Relaxed structures from a DFT study of a free-standing 0.44 nm thick (100) film of RuSi (Pm-3m); 3 atomic layers, both faces Si-terminated

They can include metastable forms, forms that only their symmetry keeps from distorting, and reference structures, such as a clean host or a free molecule. Many lattices were held, and may come from another functional.

A film (1 Ru and 2 Si atoms), relaxed in PBEsol:
3
Lattice="2.9158 0 0 0 2.9158 0 0 0 17.9" pbc="T T F"
Si 1.458 1.458 7.492
Ru 0 0 8.95
Si 1.458 1.458 10.408

A film (1 Ru and 2 Si atoms), relaxed in r2SCAN:
3
Lattice="2.9158 0 0 0 2.9158 0 0 0 17.9" pbc="T T F"
Si 1.458 1.458 7.497
Ru 0 0 8.95
Si 1.458 1.458 10.403
